Relaxed crystal structures

NaAl(SeO4)2 (C2/m), relaxed in r2SCAN:
{"group": "C2/m", "cell": {"a": 8.071, "b": 5.309, "c": 7.074, "beta": 87.51}, "sites": [["Na", "2a", 0, 0, 0], ["Al", "2c", 0, 0, 0.5], ["Se", "4i", 0.3639, 0, 0.2819], ["O", "4i", 0.2288, 0, 0.4626], ["O", "4i", 0.2911, 0, 0.0744], ["O", "8j", 0.0164, 0.2477, 0.6961]]}

LiAl(SeO4)2 (P-4), relaxed in r2SCAN:
{"group": "P-4", "cell": {"a": 4.972, "c": 7.785}, "sites": [["Al", "1a", 0, 0, 0], ["Li", "1d", 0.5, 0.5, 0.5], ["Se", "2g", 0, 0.5, 0.2458], ["O", "4h", 0.1411, 0.2713, 0.1142], ["O", "4h", 0.2335, 0.65, 0.3513]]}

MgBe(SeO4)2 (P-4), relaxed in r2SCAN:
{"group": "P-4", "cell": {"a": 4.845, "c": 7.742}, "sites": [["Be", "1a", 0, 0, 0], ["Mg", "1d", 0.5, 0.5, 0.5], ["Se", "2g", 0, 0.5, 0.2202], ["O", "4h", 0.147, 0.2562, 0.104], ["O", "4h", 0.2311, 0.6498, 0.3417]]}

ZnBe(SeO4)2 (P-4), relaxed in r2SCAN:
{"group": "P-4", "cell": {"a": 4.757, "c": 7.718}, "sites": [["Be", "1a", 0, 0, 0], ["Zn", "1d", 0.5, 0.5, 0.5], ["Se", "2g", 0, 0.5, 0.223], ["O", "4h", 0.1551, 0.2557, 0.1059], ["O", "4h", 0.2309, 0.6658, 0.3435]]}

LiBSe2O8 (P-4), relaxed in r2SCAN:
{"group": "P-4", "cell": {"a": 4.456, "c": 7.88}, "sites": [["B", "1a", 0, 0, 0], ["Li", "1d", 0.5, 0.5, 0.5], ["Se", "2g", 0, 0.5, 0.2229], ["O", "4h", 0.1636, 0.236, 0.0952], ["O", "4h", 0.2513, 0.6745, 0.3295]]}

SrPb(SeO4)2 (I-4), relaxed in r2SCAN:
{"group": "I-4", "cell": {"a": 5.257, "c": 12.28}, "sites": [["Se", "2a", 0, 0, 0], ["Se", "2c", 0, 0.5, 0.25], ["Sr", "2b", 0, 0, 0.5], ["Pb", "2d", 0, 0.5, 0.75], ["O", "8g", 0.2343, 0.1189, 0.0734], ["O", "8g", 0.8859, 0.7344, 0.3248]]}

LiAl(SeO4)2 (C2), relaxed in r2SCAN:
{"group": "C2", "cell": {"a": 7.201, "b": 7.429, "c": 7.131, "beta": 90.76}, "sites": [["Al", "2a", 0, 0, 0], ["Li", "2b", 0, 0.4655, 0.5], ["Se", "4c", 0.2728, 0.2349, 0.2556], ["O", "4c", 0.0756, 0.1301, 0.1913], ["O", "4c", 0.3084, 0.3726, 0.072], ["O", "4c", 0.4436, 0.096, 0.2714], ["O", "4c", 0.2298, 0.3482, 0.4419]]}

LiAl(SeO4)2 (C2), relaxed in r2SCAN:
{"group": "C2", "cell": {"a": 7.145, "b": 6.948, "c": 7.084, "beta": 89.25}, "sites": [["Al", "2a", 0, 0.185, 0], ["Li", "2b", 0, 0.8412, 0.5], ["Se", "4c", 0.3325, 0.021, 0.7481], ["O", "4c", 0.1908, 0.0364, 0.9395], ["O", "4c", 0.2196, 0.9857, 0.5568], ["O", "4c", 0.4703, 0.204, 0.7394], ["O", "4c", 0.4576, 0.8236, 0.7981]]}

LiAl(SeO4)2 (C2/m), relaxed in r2SCAN:
{"group": "C2/m", "cell": {"a": 8.01, "b": 5.315, "c": 6.525, "beta": 92.52}, "sites": [["Li", "2a", 0, 0, 0], ["Al", "2c", 0, 0, 0.5], ["Se", "4i", 0.3463, 0, 0.2667], ["O", "4i", 0.2287, 0, 0.467], ["O", "4i", 0.2461, 0, 0.0491], ["O", "8j", 0.0291, 0.2491, 0.7141]]}
